Relaxed crystal structures

Na5InS4 (P21/m), relaxed in r2SCAN:
{"group": "P2_1/m", "cell": {"a": 6.77, "b": 8.753, "c": 7.835, "beta": 91.22}, "sites": [["Na", "2a", 0, 0, 0], ["Na", "2e", 0.0272, 0.25, 0.4721], ["Na", "2e", 0.3309, 0.25, 0.84], ["Na", "4f", 0.3435, 0.5207, 0.3351], ["In", "2e", 0.6389, 0.25, 0.1771], ["S", "2e", 0.2713, 0.25, 0.1787], ["S", "2e", 0.7592, 0.25, 0.8809], ["S", "4f", 0.233, 0.5184, 0.671]]}

NaTlS2 (I4/mcm), relaxed in r2SCAN:
{"group": "I4/mcm", "cell": {"a": 7.416, "c": 6.769}, "sites": [["Na", "4a", 0, 0, 0.25], ["Tl", "4b", 0, 0.5, 0.25], ["S", "8h", 0.1841, 0.6841, 0]]}

NaAuS2 (P-421m), relaxed in r2SCAN:
{"group": "P-42_1m", "cell": {"a": 7.115, "c": 3.52}, "sites": [["Na", "2a", 0, 0, 0], ["Au", "2c", 0, 0.5, 0.2123], ["S", "4e", 0.1577, 0.6577, 0.7126]]}

NaTlS2 (P63/mmc), relaxed in r2SCAN:
{"group": "P6_3/mmc", "cell": {"a": 3.9, "c": 13.75}, "sites": [["Na", "2d", "1/3", "2/3", 0.75], ["Tl", "2a", 0, 0, 0], ["S", "4f", "1/3", "2/3", 0.1115]]}

NaTlS2 (P63/mmc), relaxed in r2SCAN:
{"group": "P6_3/mmc", "cell": {"a": 3.883, "c": 13.927}, "sites": [["Na", "2b", 0, 0, 0.25], ["Tl", "2a", 0, 0, 0], ["S", "4f", "1/3", "2/3", 0.1111]]}

NaTlS2 (Pna21), relaxed in r2SCAN:
{"group": "Pna2_1", "cell": {"a": 7.256, "b": 9.078, "c": 6.879}, "sites": [["Na", "4a", 0.4177, 0.1204, 0.497], ["Tl", "4a", 0.0692, 0.1266, 0.0054], ["S", "4a", 0.0578, 0.1138, 0.3762], ["S", "4a", 0.4063, 0.1395, 0.8984]]}

NaTlS2 (R-3m), relaxed in r2SCAN:
{"group": "R-3m", "cell": {"a": 3.922, "c": 20.026}, "sites": [["Na", "3a", 0, 0, 0], ["Tl", "3b", 0, 0, 0.5], ["S", "6c", 0, 0, 0.2426]]}

NaLaS2 (I41/amd), relaxed in r2SCAN:
{"group": "I4_1/amd", "origin": 1, "cell": {"a": 5.797, "c": 12.168}, "sites": [["La", "4a", 0, 0, 0], ["Na", "4b", 0, 0, 0.5], ["S", "8e", 0, 0, 0.2371]]}
